Relaxed structures from a DFT study of these cases:
- a 2-atom Mn cluster on bare cubic TaN(100), distorted
- a single Mn adatom on bare cubic TaN(100), distorted
- a 3-atom Mn cluster on bare cubic TaN(100), distorted
- a 4-atom Mn cluster on bare cubic TaN(100), distorted
- a 5-atom Mn cluster on bare cubic TaN(100), distorted
- a 6-atom Mn cluster on bare cubic TaN(100), distorted

They can include metastable forms and reference structures, such as a clean host or a free molecule. Learned potentials proposed many of the starting structures, and made any amorphous part.

A slab (Mn2N48Ta48, net moment 5.5 μB), relaxed in PBEsol with the first 32 atoms held:
98
Lattice="12.4087 0 0 0 12.4087 0 0 0 23.4" pbc="T T F"
N 0 0 2
N 3.102 0 2
N 6.204 0 2
N 9.307 0 2
Ta 1.551 1.551 2
Ta 4.653 1.551 2
Ta 7.755 1.551 2
Ta 10.858 1.551 2
N 0 3.102 2
N 3.102 3.102 2
N 6.204 3.102 2
N 9.307 3.102 2
Ta 1.551 4.653 2
Ta 4.653 4.653 2
Ta 7.755 4.653 2
Ta 10.858 4.653 2
N 0 6.204 2
N 3.102 6.204 2
N 6.204 6.204 2
N 9.307 6.204 2
Ta 1.551 7.755 2
Ta 4.653 7.755 2
Ta 7.755 7.755 2
Ta 10.858 7.755 2
N 0 9.306 2
N 3.102 9.306 2
N 6.204 9.306 2
N 9.307 9.306 2
Ta 1.551 10.858 2
Ta 4.653 10.858 2
Ta 7.755 10.858 2
Ta 10.858 10.858 2
Ta 9.178 0.011 4.133
N 4.633 1.379 4.128
N 10.867 1.401 4.137
N 1.571 1.71 4.115
N 7.757 1.716 4.099
Ta 3.271 3.102 4.125
Ta 9.464 3.103 4.113
N 1.569 4.494 4.115
N 7.755 4.487 4.099
N 4.635 4.825 4.128
N 10.869 4.804 4.137
Ta 2.943 6.207 4.144
Ta 9.178 6.191 4.133
N 4.642 7.588 4.111
N 10.843 7.591 4.124
N 1.575 7.935 4.107
N 7.772 7.913 4.124
Ta 3.278 9.307 4.143
Ta 9.442 9.307 4.131
N 1.573 10.678 4.107
N 7.77 10.699 4.124
N 4.643 11.025 4.111
N 10.844 11.022 4.124
Ta 2.942 12.405 4.144
Ta 0.117 0.018 4.2
Ta 6.304 0.003 4.206
Ta 6.068 3.101 4.179
Ta 0.117 6.187 4.2
Ta 6.304 6.202 4.206
Ta 6.089 9.306 4.193
Ta 12.299 9.306 4.21
Ta 12.318 3.102 4.306
Ta 7.659 1.48 6.186
N 3.221 3.102 6.227
N 9.136 3.102 6.232
Ta 7.659 4.724 6.186
Ta 4.739 7.749 6.205
Ta 7.682 7.698 6.208
Ta 1.494 7.764 6.192
Ta 10.946 7.835 6.208
Ta 1.494 10.848 6.192
Ta 10.947 10.778 6.208
Ta 4.739 10.864 6.205
Ta 7.682 10.915 6.208
Ta 1.526 1.484 6.29
Ta 4.775 1.461 6.259
Ta 1.526 4.72 6.29
Ta 4.775 4.743 6.259
N 9.315 0.011 6.373
Ta 10.915 1.629 6.372
Ta 10.915 4.575 6.372
N 9.315 6.194 6.373
N 3.115 6.272 6.392
N 3.142 9.306 6.41
N 9.305 9.306 6.394
N 3.115 12.341 6.392
N 6.213 3.102 6.485
N 12.368 6.235 6.526
N 12.368 12.377 6.526
N 6.245 9.306 6.57
N 6.205 6.247 6.721
N 0.048 9.306 6.657
N 6.205 12.366 6.721
N 11.173 3.102 7.713
Mn 0.509 3.102 7.879
Mn 2.994 3.102 8.076

A slab (Mn2N48Ta48, net moment 8.7 μB), relaxed in r2SCAN+rVV10 with the first 32 atoms held:
98
Lattice="12.4087 0 0 0 12.4087 0 0 0 23.4" pbc="T T F"
N 0 0 2
N 3.102 0 2
N 6.204 0 2
N 9.307 0 2
Ta 1.551 1.551 2
Ta 4.653 1.551 2
Ta 7.755 1.551 2
Ta 10.858 1.551 2
N 0 3.102 2
N 3.102 3.102 2
N 6.204 3.102 2
N 9.307 3.102 2
Ta 1.551 4.653 2
Ta 4.653 4.653 2
Ta 7.755 4.653 2
Ta 10.858 4.653 2
N 0 6.204 2
N 3.102 6.204 2
N 6.204 6.204 2
N 9.307 6.204 2
Ta 1.551 7.755 2
Ta 4.653 7.755 2
Ta 7.755 7.755 2
Ta 10.858 7.755 2
N 0 9.306 2
N 3.102 9.306 2
N 6.204 9.306 2
N 9.307 9.306 2
Ta 1.551 10.858 2
Ta 4.653 10.858 2
Ta 7.755 10.858 2
Ta 10.858 10.858 2
Ta 0.196 0.012 4.133
Ta 6.36 0.015 4.117
N 4.655 1.391 4.14
N 10.88 1.367 4.146
N 1.52 1.751 4.112
Ta 6.049 3.105 4.118
Ta 12.203 3.108 4.14
N 1.511 4.474 4.13
N 4.661 4.84 4.136
N 10.888 4.85 4.11
Ta 0.2 6.219 4.141
Ta 6.361 6.219 4.118
N 4.661 7.591 4.15
N 10.885 7.576 4.143
N 7.747 7.938 4.142
N 1.532 7.958 4.112
Ta 6.042 9.313 4.112
Ta 12.212 9.315 4.132
N 1.53 10.675 4.14
N 7.752 10.707 4.109
N 4.656 11.034 4.127
N 10.873 11.062 4.104
Ta 2.975 0.001 4.225
N 7.737 1.737 4.159
Ta 3.208 3.113 4.248
Ta 9.424 3.095 4.229
N 7.746 4.489 4.154
Ta 2.98 6.221 4.226
Ta 9.431 9.316 4.225
Ta 9.175 0.027 4.266
Ta 9.195 6.214 4.254
Ta 3.231 9.308 4.267
N 6.144 0.013 6.231
Ta 1.641 1.579 6.208
Ta 10.801 1.563 6.227
Ta 1.633 4.627 6.223
Ta 4.542 4.583 6.231
Ta 7.846 4.724 6.237
Ta 10.757 4.667 6.211
Ta 1.602 7.732 6.206
Ta 10.764 7.712 6.228
N 6.259 9.309 6.221
Ta 10.79 10.831 6.194
Ta 1.607 10.866 6.217
Ta 7.872 1.451 6.336
Ta 4.536 1.697 6.278
N 6.197 3.131 6.345
N 6.197 6.184 6.336
Ta 7.866 7.614 6.286
Ta 4.539 7.86 6.333
Ta 4.496 10.767 6.314
Ta 7.9 10.946 6.301
N 0.037 0.014 6.397
N 12.385 3.115 6.406
N 0.016 6.193 6.41
N 12.364 9.293 6.399
N 3.117 0.017 6.56
N 9.271 3.09 6.612
N 3.126 6.218 6.606
N 9.287 9.286 6.559
N 9.447 0.005 6.676
N 2.956 9.291 6.676
N 3.037 3.126 6.793
N 9.357 6.177 6.797
Mn 6.183 9.452 8.232
Mn 6.247 12.235 8.235

A slab (Mn2N48Ta48, net moment 8 μB), relaxed in RPBE with the first 32 atoms held:
98
Lattice="12.4087 0 0 0 12.4087 0 0 0 23.4" pbc="T T F"
N 0 0 2
N 3.102 0 2
N 6.204 0 2
N 9.307 0 2
Ta 1.551 1.551 2
Ta 4.653 1.551 2
Ta 7.755 1.551 2
Ta 10.858 1.551 2
N 0 3.102 2
N 3.102 3.102 2
N 6.204 3.102 2
N 9.307 3.102 2
Ta 1.551 4.653 2
Ta 4.653 4.653 2
Ta 7.755 4.653 2
Ta 10.858 4.653 2
N 0 6.204 2
N 3.102 6.204 2
N 6.204 6.204 2
N 9.307 6.204 2
Ta 1.551 7.755 2
Ta 4.653 7.755 2
Ta 7.755 7.755 2
Ta 10.858 7.755 2
N 0 9.306 2
N 3.102 9.306 2
N 6.204 9.306 2
N 9.307 9.306 2
Ta 1.551 10.858 2
Ta 4.653 10.858 2
Ta 7.755 10.858 2
Ta 10.858 10.858 2
Ta 0.164 0.001 4.183
Ta 6.343 -0.001 4.164
N 4.66 1.395 4.19
N 10.871 1.377 4.175
N 1.528 1.722 4.163
N 7.747 1.705 4.194
Ta 6.071 3.094 4.175
Ta 12.24 3.101 4.188
N 1.529 4.488 4.164
N 7.751 4.493 4.176
N 4.66 4.811 4.179
N 10.877 4.821 4.165
Ta 0.169 6.207 4.189
Ta 6.34 6.21 4.174
N 4.665 7.599 4.196
N 10.878 7.584 4.164
N 1.541 7.928 4.174
N 7.749 7.912 4.187
Ta 6.066 9.309 4.161
Ta 12.248 9.304 4.183
N 1.547 10.684 4.162
N 7.76 10.706 4.161
N 4.649 11.011 4.163
N 10.865 11.029 4.162
Ta 2.989 0.002 4.265
Ta 9.189 0.011 4.308
Ta 3.197 3.101 4.28
Ta 9.414 3.091 4.276
Ta 2.996 6.215 4.275
Ta 9.21 6.207 4.285
Ta 3.223 9.295 4.306
Ta 9.419 9.304 4.268
N 6.154 0.015 6.323
Ta 1.633 1.6 6.305
Ta 10.809 1.569 6.308
Ta 1.638 4.622 6.311
Ta 4.565 4.59 6.316
Ta 7.846 4.711 6.312
Ta 10.775 4.674 6.312
Ta 1.602 7.738 6.307
Ta 10.78 7.718 6.306
N 6.261 9.294 6.322
Ta 1.599 10.857 6.29
Ta 10.81 10.855 6.291
Ta 7.855 1.496 6.411
Ta 4.543 1.673 6.376
Ta 7.864 7.639 6.373
Ta 4.557 7.819 6.414
Ta 4.519 10.783 6.394
Ta 7.893 10.928 6.392
N 0.035 0.014 6.5
N 6.213 3.119 6.459
N 12.393 3.116 6.523
N 0.02 6.189 6.516
N 6.201 6.186 6.453
N 12.379 9.293 6.509
N 3.099 0.014 6.658
N 9.293 3.101 6.749
N 3.121 6.207 6.737
N 9.313 9.292 6.67
N 9.421 0.016 6.774
N 2.989 9.291 6.776
N 3.063 3.126 6.939
N 9.35 6.182 6.913
Mn 6.174 9.482 8.317
Mn 6.238 12.225 8.314

A slab (Mn3N48Ta48, net moment 11.6 μB), relaxed in PBEsol with the first 32 atoms held:
99
Lattice="12.4087 0 0 0 12.4087 0 0 0 23.4" pbc="T T F"
N 0 0 2
N 3.102 0 2
N 6.204 0 2
N 9.307 0 2
Ta 1.551 1.551 2
Ta 4.653 1.551 2
Ta 7.755 1.551 2
Ta 10.858 1.551 2
N 0 3.102 2
N 3.102 3.102 2
N 6.204 3.102 2
N 9.307 3.102 2
Ta 1.551 4.653 2
Ta 4.653 4.653 2
Ta 7.755 4.653 2
Ta 10.858 4.653 2
N 0 6.204 2
N 3.102 6.204 2
N 6.204 6.204 2
N 9.307 6.204 2
Ta 1.551 7.755 2
Ta 4.653 7.755 2
Ta 7.755 7.755 2
Ta 10.858 7.755 2
N 0 9.306 2
N 3.102 9.306 2
N 6.204 9.306 2
N 9.307 9.306 2
Ta 1.551 10.858 2
Ta 4.653 10.858 2
Ta 7.755 10.858 2
Ta 10.858 10.858 2
Ta 2.965 0 4.148
Ta 9.155 0 4.149
N 4.647 1.384 4.135
N 10.845 1.383 4.114
N 1.56 1.712 4.136
N 7.775 1.72 4.117
Ta 3.251 3.103 4.138
Ta 9.473 3.099 4.141
N 1.557 4.489 4.135
N 7.768 4.478 4.111
N 4.654 4.809 4.124
N 10.851 4.822 4.109
Ta 2.955 6.204 4.121
N 4.654 7.6 4.124
N 10.85 7.587 4.109
N 1.558 7.92 4.134
N 7.768 7.93 4.111
Ta 3.252 9.305 4.138
Ta 9.473 9.31 4.14
N 1.56 10.696 4.136
N 7.774 10.688 4.116
N 4.648 11.024 4.135
N 10.845 11.025 4.114
Ta 0.115 0 4.206
Ta 6.314 0 4.207
Ta 6.079 3.091 4.198
Ta 12.294 3.102 4.188
Ta 0.127 6.204 4.203
Ta 6.321 6.204 4.198
Ta 9.155 6.204 4.15
Ta 6.079 9.317 4.198
Ta 12.294 9.306 4.188
Ta 7.709 1.524 6.205
Ta 10.915 1.514 6.206
Ta 7.729 4.667 6.196
Ta 10.886 4.667 6.195
N 3.138 6.204 6.219
Ta 7.728 7.742 6.196
Ta 10.886 7.741 6.195
Ta 7.71 10.884 6.204
Ta 10.915 10.895 6.206
Ta 1.445 1.451 6.254
Ta 4.752 1.583 6.267
N 3.064 3.074 6.276
Ta 4.804 4.606 6.303
Ta 1.407 4.732 6.308
Ta 1.407 7.676 6.308
Ta 4.804 7.803 6.303
N 3.064 9.335 6.276
Ta 4.752 10.825 6.267
Ta 1.445 10.957 6.254
N 3.106 0 6.388
N 9.331 3.089 6.405
N 9.331 9.319 6.405
N 9.295 0 6.457
N 12.389 3.098 6.511
N 6.241 6.204 6.547
N 9.289 6.204 6.466
N 12.389 9.311 6.511
N 6.2 0 6.614
N 6.308 3.087 6.574
N 12.294 6.204 6.636
N 6.308 9.322 6.574
N 12.351 0 6.729
Mn 3.129 3.47 8.142
Mn 3.117 6.204 8.112
Mn 3.129 8.939 8.142

A slab (Mn3N48Ta48, net moment 11.1 μB), relaxed in PBEsol with the first 32 atoms held:
99
Lattice="12.4087 0 0 0 12.4087 0 0 0 23.4" pbc="T T F"
N 0 0 2
N 3.102 0 2
N 6.204 0 2
N 9.307 0 2
Ta 1.551 1.551 2
Ta 4.653 1.551 2
Ta 7.755 1.551 2
Ta 10.858 1.551 2
N 0 3.102 2
N 3.102 3.102 2
N 6.204 3.102 2
N 9.307 3.102 2
Ta 1.551 4.653 2
Ta 4.653 4.653 2
Ta 7.755 4.653 2
Ta 10.858 4.653 2
N 0 6.204 2
N 3.102 6.204 2
N 6.204 6.204 2
N 9.307 6.204 2
Ta 1.551 7.755 2
Ta 4.653 7.755 2
Ta 7.755 7.755 2
Ta 10.858 7.755 2
N 0 9.306 2
N 3.102 9.306 2
N 6.204 9.306 2
N 9.307 9.306 2
Ta 1.551 10.858 2
Ta 4.653 10.858 2
Ta 7.755 10.858 2
Ta 10.858 10.858 2
Ta 2.95 0 4.144
Ta 9.161 0 4.143
N 4.646 1.379 4.113
N 10.85 1.379 4.132
N 1.57 1.721 4.119
N 7.768 1.719 4.138
Ta 3.269 3.097 4.136
Ta 9.467 3.104 4.135
N 1.565 4.476 4.11
N 7.766 4.484 4.136
N 4.649 4.824 4.109
N 10.858 4.813 4.12
Ta 2.953 6.204 4.149
Ta 9.151 6.204 4.116
N 4.649 7.584 4.109
N 10.859 7.595 4.12
N 1.565 7.933 4.11
N 7.766 7.924 4.136
Ta 3.269 9.311 4.136
Ta 9.467 9.304 4.135
N 1.57 10.687 4.119
N 7.768 10.689 4.138
N 4.646 11.03 4.113
N 10.85 11.028 4.132
Ta 0.107 0 4.216
Ta 6.329 0 4.211
Ta 6.094 3.103 4.194
Ta 12.28 3.091 4.2
Ta 0.116 6.204 4.2
Ta 6.338 6.204 4.207
Ta 6.094 9.305 4.194
Ta 12.28 9.317 4.2
Ta 1.5 1.515 6.204
Ta 4.71 1.533 6.2
Ta 1.528 4.676 6.195
Ta 4.681 4.656 6.192
N 9.345 6.204 6.213
Ta 1.528 7.732 6.194
Ta 4.681 7.752 6.192
Ta 1.5 10.893 6.204
Ta 4.71 10.876 6.2
Ta 7.65 1.453 6.252
Ta 10.957 1.57 6.262
N 9.278 3.074 6.27
Ta 11.012 4.624 6.298
Ta 7.61 4.733 6.308
Ta 7.61 7.676 6.308
Ta 11.012 7.784 6.298
N 9.278 9.334 6.27
Ta 10.958 10.838 6.262
Ta 7.65 10.955 6.252
N 3.093 0 6.449
N 9.31 0 6.384
N 3.123 3.089 6.407
N 3.123 9.319 6.407
N 6.193 3.099 6.521
N 3.089 6.204 6.465
N 6.192 9.309 6.521
N 12.406 0 6.632
N 0.101 3.089 6.556
N 0.045 6.204 6.561
N 6.083 6.204 6.615
N 0.101 9.319 6.556
N 6.139 0 6.694
Mn 9.345 3.482 8.127
Mn 9.318 6.204 8.1
Mn 9.346 8.926 8.126

A slab (Mn3N48Ta48, net moment 1.9 μB), relaxed in PBEsol with the first 32 atoms held:
99
Lattice="12.4087 0 0 0 12.4087 0 0 0 23.4" pbc="T T F"
N 0 0 2
N 3.102 0 2
N 6.204 0 2
N 9.307 0 2
Ta 1.551 1.551 2
Ta 4.653 1.551 2
Ta 7.755 1.551 2
Ta 10.858 1.551 2
N 0 3.102 2
N 3.102 3.102 2
N 6.204 3.102 2
N 9.307 3.102 2
Ta 1.551 4.653 2
Ta 4.653 4.653 2
Ta 7.755 4.653 2
Ta 10.858 4.653 2
N 0 6.204 2
N 3.102 6.204 2
N 6.204 6.204 2
N 9.307 6.204 2
Ta 1.551 7.755 2
Ta 4.653 7.755 2
Ta 7.755 7.755 2
Ta 10.858 7.755 2
N 0 9.306 2
N 3.102 9.306 2
N 6.204 9.306 2
N 9.307 9.306 2
Ta 1.551 10.858 2
Ta 4.653 10.858 2
Ta 7.755 10.858 2
Ta 10.858 10.858 2
Ta 2.955 0.013 4.148
N 4.646 1.387 4.13
N 10.846 1.377 4.113
N 1.55 1.714 4.126
N 7.767 1.717 4.117
Ta 3.265 3.1 4.149
Ta 9.461 3.1 4.148
N 1.548 4.481 4.128
N 7.763 4.476 4.117
N 4.647 4.81 4.11
N 10.85 4.82 4.115
Ta 2.951 6.185 4.139
N 4.642 7.584 4.105
N 10.844 7.58 4.113
N 1.573 7.923 4.123
N 7.775 7.925 4.119
Ta 3.262 9.307 4.133
Ta 9.47 9.302 4.143
N 1.568 10.684 4.119
N 7.776 10.679 4.123
N 4.646 11.027 4.108
N 10.847 11.022 4.109
Ta 6.328 0.004 4.2
Ta 6.043 3.098 4.16
Ta 12.289 3.098 4.195
Ta 0.117 6.205 4.203
Ta 6.326 6.188 4.198
Ta 9.159 6.198 4.156
Ta 6.086 9.304 4.195
Ta 12.293 9.301 4.187
Ta 0.117 12.403 4.2
Ta 9.159 12.404 4.151
Ta 7.737 1.435 6.236
Ta 10.916 1.536 6.2
N 3.035 3.091 6.242
Ta 7.736 4.748 6.241
Ta 10.919 4.657 6.202
Ta 1.473 7.705 6.211
Ta 7.721 7.731 6.203
Ta 10.923 7.746 6.201
Ta 4.719 7.814 6.2
Ta 4.717 10.802 6.195
Ta 1.48 10.899 6.206
Ta 7.709 10.883 6.208
Ta 10.921 10.855 6.199
Ta 4.717 1.408 6.339
Ta 1.447 1.458 6.259
N 6.273 3.083 6.301
Ta 1.446 4.736 6.256
N 9.322 3.096 6.378
Ta 4.724 4.796 6.377
N 3.086 6.258 6.377
N 3.097 9.303 6.401
N 9.327 9.304 6.413
N 3.092 12.348 6.407
N 0.003 3.095 6.527
N 9.318 6.22 6.467
N 6.216 6.289 6.538
N 9.319 12.381 6.464
N 0.02 9.303 6.57
N 6.252 9.306 6.59
N 6.201 12.329 6.59
N 12.365 6.22 6.67
N 12.366 12.383 6.664
Mn 3.403 3.008 8.034
Mn 5.83 3.122 8.096
Mn 4.47 4.796 9.094

A slab (Mn3N48Ta48, net moment 5.8 μB), relaxed in PBEsol with the first 32 atoms held:
99
Lattice="12.4087 0 0 0 12.4087 0 0 0 23.4" pbc="T T F"
N 0 0 2
N 3.102 0 2
N 6.204 0 2
N 9.307 0 2
Ta 1.551 1.551 2
Ta 4.653 1.551 2
Ta 7.755 1.551 2
Ta 10.858 1.551 2
N 0 3.102 2
N 3.102 3.102 2
N 6.204 3.102 2
N 9.307 3.102 2
Ta 1.551 4.653 2
Ta 4.653 4.653 2
Ta 7.755 4.653 2
Ta 10.858 4.653 2
N 0 6.204 2
N 3.102 6.204 2
N 6.204 6.204 2
N 9.307 6.204 2
Ta 1.551 7.755 2
Ta 4.653 7.755 2
Ta 7.755 7.755 2
Ta 10.858 7.755 2
N 0 9.306 2
N 3.102 9.306 2
N 6.204 9.306 2
N 9.307 9.306 2
Ta 1.551 10.858 2
Ta 4.653 10.858 2
Ta 7.755 10.858 2
Ta 10.858 10.858 2
Ta 2.918 0.006 4.105
N 4.61 1.406 4.15
N 10.862 1.382 4.125
N 1.579 1.745 4.112
N 7.745 1.688 4.084
Ta 3.289 3.12 4.139
Ta 9.453 3.089 4.12
N 1.569 4.492 4.111
N 7.782 4.481 4.11
N 4.656 4.834 4.104
N 10.857 4.811 4.131
Ta 9.184 6.216 4.136
N 4.662 7.567 4.106
N 1.562 7.918 4.108
N 7.773 7.924 4.132
Ta 3.286 9.275 4.136
Ta 9.453 9.328 4.113
N 1.583 10.667 4.106
N 7.73 10.72 4.088
N 4.603 11.002 4.141
N 10.869 11.024 4.117
Ta 6.08 3.075 4.18
Ta 12.309 3.108 4.207
Ta 0.13 6.214 4.213
Ta 2.958 6.204 4.153
Ta 6.339 6.203 4.213
N 10.855 7.61 4.15
Ta 6.066 9.322 4.166
Ta 12.292 9.302 4.217
Ta 0.124 12.404 4.184
Ta 9.147 12.397 4.163
Ta 6.252 0.004 4.324
Ta 1.474 1.589 6.185
Ta 10.993 1.679 6.235
Ta 10.952 4.611 6.216
Ta 1.498 4.669 6.202
Ta 4.724 4.683 6.189
Ta 7.697 4.724 6.193
Ta 7.671 7.634 6.244
Ta 1.518 7.737 6.197
Ta 4.723 7.714 6.193
Ta 1.489 10.851 6.175
N 2.973 0.018 6.265
N 9.454 0.048 6.269
Ta 7.757 1.561 6.312
Ta 10.99 7.802 6.285
N 9.315 9.209 6.256
Ta 7.679 10.78 6.304
Ta 11.017 10.802 6.296
Ta 4.767 1.452 6.382
N 3.147 3.09 6.357
N 9.345 3.168 6.383
N 9.328 6.19 6.392
N 3.15 9.318 6.351
Ta 4.728 10.963 6.376
N 0 0.02 6.512
N 6.224 3.135 6.489
N 3.09 6.195 6.46
N 6.181 9.258 6.46
N 0.007 6.206 6.597
N 0.114 9.279 6.617
N 0.069 3.155 6.697
N 6.174 6.177 6.696
Mn 6.775 0.001 7.844
N 5.017 12.397 7.761
Mn 9.374 9.574 8.115
Mn 9.156 12.134 8.068

A slab (Mn3N48Ta48, net moment 9.1 μB), relaxed in PBEsol with the first 32 atoms held:
99
Lattice="12.4087 0 0 0 12.4087 0 0 0 23.4" pbc="T T F"
N 0 0 2
N 3.102 0 2
N 6.204 0 2
N 9.307 0 2
Ta 1.551 1.551 2
Ta 4.653 1.551 2
Ta 7.755 1.551 2
Ta 10.858 1.551 2
N 0 3.102 2
N 3.102 3.102 2
N 6.204 3.102 2
N 9.307 3.102 2
Ta 1.551 4.653 2
Ta 4.653 4.653 2
Ta 7.755 4.653 2
Ta 10.858 4.653 2
N 0 6.204 2
N 3.102 6.204 2
N 6.204 6.204 2
N 9.307 6.204 2
Ta 1.551 7.755 2
Ta 4.653 7.755 2
Ta 7.755 7.755 2
Ta 10.858 7.755 2
N 0 9.306 2
N 3.102 9.306 2
N 6.204 9.306 2
N 9.307 9.306 2
Ta 1.551 10.858 2
Ta 4.653 10.858 2
Ta 7.755 10.858 2
Ta 10.858 10.858 2
Ta 9.159 0.024 4.13
N 4.634 1.369 4.106
N 10.86 1.387 4.103
N 1.588 1.721 4.115
N 7.766 1.738 4.098
N 1.579 4.48 4.125
N 7.767 4.473 4.129
N 4.642 4.833 4.13
N 10.828 4.826 4.125
Ta 9.134 6.193 4.149
N 4.643 7.569 4.098
N 10.82 7.585 4.115
N 1.55 7.919 4.103
N 7.773 7.939 4.105
Ta 3.25 9.282 4.131
Ta 9.457 9.315 4.139
N 1.542 10.669 4.111
N 7.743 10.695 4.101
N 4.665 11.021 4.099
N 10.867 11.045 4.112
Ta 2.95 12.4 4.139
Ta 0.131 0.004 4.197
Ta 3.273 3.114 4.15
Ta 6.088 3.107 4.208
Ta 9.457 3.108 4.153
Ta 12.304 3.107 4.186
Ta 0.105 6.2 4.185
Ta 2.951 6.197 4.152
Ta 6.321 6.199 4.206
Ta 6.047 9.313 4.186
Ta 12.279 9.302 4.198
Ta 6.361 12.404 4.183
Ta 1.479 1.549 6.204
Ta 4.739 1.633 6.204
Ta 7.684 1.585 6.194
Ta 10.918 1.62 6.195
Ta 4.721 4.63 6.222
Ta 10.949 4.625 6.214
Ta 1.46 4.677 6.213
Ta 7.688 4.674 6.222
Ta 1.492 7.688 6.194
Ta 4.725 7.729 6.194
Ta 7.67 7.68 6.2
Ta 10.929 7.76 6.205
Ta 10.98 10.829 6.21
Ta 1.429 10.883 6.21
Ta 4.344 10.843 6.276
Ta 8.066 10.872 6.278
N 3.033 0.072 6.401
N 9.381 0.082 6.37
N 3.107 3.119 6.411
N 9.325 3.133 6.433
N 3.084 6.174 6.428
N 9.3 6.189 6.407
N 3.028 9.225 6.375
N 9.376 9.234 6.405
N 6.2 9.343 6.442
N 6.206 12.378 6.428
N 12.379 0.033 6.609
N 0.031 3.103 6.635
N 6.232 3.115 6.648
N 6.177 6.194 6.642
N 12.377 6.203 6.63
N 0.03 9.272 6.613
Mn 6.207 10.871 7.711
Mn 4.725 10.873 9.331
Mn 7.695 10.931 9.33

A slab (Mn3N48Ta48, net moment 13.4 μB), relaxed in r2SCAN+rVV10 with the first 32 atoms held:
99
Lattice="12.4087 0 0 0 12.4087 0 0 0 23.4" pbc="T T F"
N 0 0 2
N 3.102 0 2
N 6.204 0 2
N 9.307 0 2
Ta 1.551 1.551 2
Ta 4.653 1.551 2
Ta 7.755 1.551 2
Ta 10.858 1.551 2
N 0 3.102 2
N 3.102 3.102 2
N 6.204 3.102 2
N 9.307 3.102 2
Ta 1.551 4.653 2
Ta 4.653 4.653 2
Ta 7.755 4.653 2
Ta 10.858 4.653 2
N 0 6.204 2
N 3.102 6.204 2
N 6.204 6.204 2
N 9.307 6.204 2
Ta 1.551 7.755 2
Ta 4.653 7.755 2
Ta 7.755 7.755 2
Ta 10.858 7.755 2
N 0 9.306 2
N 3.102 9.306 2
N 6.204 9.306 2
N 9.307 9.306 2
Ta 1.551 10.858 2
Ta 4.653 10.858 2
Ta 7.755 10.858 2
Ta 10.858 10.858 2
Ta 2.902 0.007 4.131
Ta 9.157 0.008 4.118
N 4.622 1.37 4.138
N 1.574 1.746 4.115
Ta 3.302 3.108 4.135
Ta 9.457 3.112 4.123
N 1.571 4.462 4.142
N 7.75 4.497 4.131
N 4.627 4.85 4.117
N 10.856 4.826 4.127
Ta 2.9 6.21 4.131
Ta 9.146 6.209 4.109
N 4.626 7.573 4.138
N 10.858 7.602 4.115
N 7.755 7.928 4.138
N 1.566 7.958 4.115
Ta 3.302 9.313 4.133
Ta 9.456 9.314 4.121
N 4.623 11.053 4.111
Ta 0.11 0.002 4.246
N 10.844 1.391 4.15
N 7.763 1.729 4.156
Ta 6.078 3.108 4.224
Ta 0.122 6.205 4.233
Ta 6.077 9.308 4.224
N 1.58 10.676 4.151
N 7.759 10.697 4.156
N 10.841 11.036 4.153
Ta 6.315 0.01 4.262
Ta 12.28 3.096 4.269
Ta 6.317 6.215 4.258
Ta 12.28 9.335 4.269
Ta 1.466 1.532 6.209
Ta 4.732 1.512 6.228
N 9.246 3.115 6.249
Ta 1.488 4.645 6.22
Ta 4.719 4.667 6.208
N 9.35 6.21 6.226
Ta 4.712 7.74 6.22
Ta 1.483 7.756 6.203
N 9.245 9.303 6.248
Ta 1.479 10.869 6.23
Ta 4.739 10.89 6.211
N 9.296 0.004 6.328
Ta 7.629 1.433 6.295
Ta 10.948 1.647 6.323
Ta 10.998 4.564 6.315
Ta 7.61 4.761 6.318
Ta 7.606 7.655 6.323
Ta 11 7.842 6.306
Ta 10.956 10.763 6.333
Ta 7.633 10.982 6.287
N 3.072 0.002 6.42
N 3.133 3.095 6.385
N 3.062 6.205 6.415
N 3.135 9.318 6.39
N 6.205 3.102 6.555
N 12.405 6.203 6.571
N 6.209 9.31 6.557
N 12.359 12.407 6.615
N 0.123 3.088 6.699
N 6.071 6.205 6.741
N 0.127 9.317 6.696
N 6.129 0 6.821
Mn 9.314 3.348 8.265
Mn 9.344 6.208 8.254
Mn 9.347 9.066 8.258
